Relaxed structures from a DFT study of these cases:
- Ga in place of one Cu atom 1.0 Å below the Al-terminated θ-CuAl2(001) surface
- Ga in place of one Cu atom 3.5 Å below the Al-terminated θ-CuAl2(001) surface

They can include metastable forms, forms that only their symmetry keeps from distorting, and reference structures, such as a clean host or a free molecule. Many lattices were held, and may come from another functional. Learned potentials proposed many of the starting structures, and made any amorphous part.

A slab (48 Al, 19 Cu and 1 Ga atoms), relaxed in rev-vdW-DF2 with the first 24 atoms held:
68
Lattice="8.5418 0 0 0 8.5418 0 0 0 25.7" pbc="T T F"
Al 2.135 0.783 5.5
Al 5.054 2.135 5.5
Al 7.758 2.135 5.5
Al 2.135 3.488 5.5
Al 6.406 5.054 5.5
Al 0.783 6.406 5.5
Al 3.488 6.406 5.5
Al 6.406 7.758 5.5
Cu 0 0 6.717
Cu 4.271 0 6.717
Cu 0 4.271 6.717
Cu 4.271 4.271 6.717
Al 6.406 0.783 7.934
Al 0.783 2.135 7.934
Al 3.488 2.135 7.934
Al 6.406 3.488 7.934
Al 2.135 5.054 7.934
Al 5.054 6.406 7.934
Al 7.758 6.406 7.934
Al 2.135 7.758 7.934
Cu 0 0 9.15
Cu 4.271 0 9.15
Cu 0 4.271 9.15
Cu 4.271 4.271 9.15
Al 2.131 0.784 10.356
Al 5.055 2.142 10.357
Al 7.778 2.149 10.383
Al 2.123 3.507 10.384
Al 6.419 5.037 10.382
Al 0.766 6.395 10.383
Al 3.489 6.403 10.356
Al 6.412 7.76 10.358
Cu 4.271 0.003 11.539
Cu 0.001 0.002 11.561
Cu 0 4.274 11.621
Cu 4.272 4.274 11.56
Al 6.413 0.814 12.71
Al 3.462 2.146 12.711
Al 5.083 6.404 12.71
Al 2.129 7.735 12.713
Al 0.761 2.157 12.791
Al 6.424 3.515 12.792
Al 2.119 5.034 12.79
Al 7.784 6.393 12.792
Cu 4.272 0.005 13.916
Cu 0 0.006 13.976
Cu 4.271 4.277 13.973
Cu 0.001 4.277 14.171
Al 2.144 0.798 15.088
Al 5.062 2.135 15.09
Al 3.479 6.42 15.09
Al 6.399 7.758 15.092
Al 7.755 2.106 15.213
Al 2.175 3.489 15.211
Al 6.37 5.066 15.211
Al 0.786 6.45 15.215
Cu 4.271 0.008 16.351
Cu 0.001 0.01 16.47
Cu 4.271 4.28 16.465
Ga 0.001 4.279 16.958
Al 6.358 0.673 17.489
Al 1.021 1.964 17.495
Al 3.618 2.096 17.493
Al 6.224 3.272 17.5
Al 2.318 5.291 17.498
Al 4.931 6.462 17.49
Al 7.529 6.597 17.5
Al 2.184 7.888 17.49

A slab (48 Al, 19 Cu and 1 Ga atoms), relaxed in rev-vdW-DF2 with the first 24 atoms held:
68
Lattice="8.5418 0 0 0 8.5418 0 0 0 25.7" pbc="T T F"
Al 2.135 0.783 5.5
Al 5.054 2.135 5.5
Al 7.758 2.135 5.5
Al 2.135 3.488 5.5
Al 6.406 5.054 5.5
Al 0.783 6.406 5.5
Al 3.488 6.406 5.5
Al 6.406 7.758 5.5
Cu 0 0 6.717
Cu 4.271 0 6.717
Cu 0 4.271 6.717
Cu 4.271 4.271 6.717
Al 6.406 0.783 7.934
Al 0.783 2.135 7.934
Al 3.488 2.135 7.934
Al 6.406 3.488 7.934
Al 2.135 5.054 7.934
Al 5.054 6.406 7.934
Al 7.758 6.406 7.934
Al 2.135 7.758 7.934
Cu 0 0 9.15
Cu 4.271 0 9.15
Cu 0 4.271 9.15
Cu 4.271 4.271 9.15
Al 2.129 0.781 10.372
Al 5.042 2.141 10.353
Al 7.761 2.129 10.372
Al 2.141 3.5 10.354
Al 6.402 5.041 10.354
Al 0.781 6.413 10.372
Al 3.5 6.401 10.354
Al 6.414 7.76 10.371
Cu 0.001 0 11.614
Cu 4.272 0 11.56
Cu 0 4.271 11.561
Cu 4.272 4.271 11.571
Al 6.341 0.827 12.72
Al 0.831 2.203 12.718
Al 7.715 6.338 12.72
Al 2.204 7.714 12.72
Al 3.503 2.134 12.763
Al 6.409 3.501 12.766
Al 2.134 5.04 12.766
Al 5.043 6.407 12.763
Cu 0.002 4.27 14.014
Cu 4.272 4.271 14.004
Cu 4.273 8.541 14.011
Ga 0.002 0 14.056
Al 5.054 2.134 15.189
Al 2.137 3.489 15.192
Al 6.408 5.05 15.192
Al 3.489 6.405 15.19
Al 2.228 0.815 15.256
Al 7.731 2.225 15.26
Al 0.813 6.315 15.26
Al 6.317 7.725 15.256
Cu 4.271 4.27 16.499
Cu 0 0 16.563
Cu 0 4.27 16.564
Cu 4.271 8.54 16.553
Al 6.404 0.858 17.492
Al 0.874 2.135 17.493
Al 3.515 2.154 17.529
Al 6.383 3.501 17.527
Al 2.159 5.039 17.526
Al 5.027 6.386 17.529
Al 7.669 6.406 17.492
Al 2.138 7.683 17.493
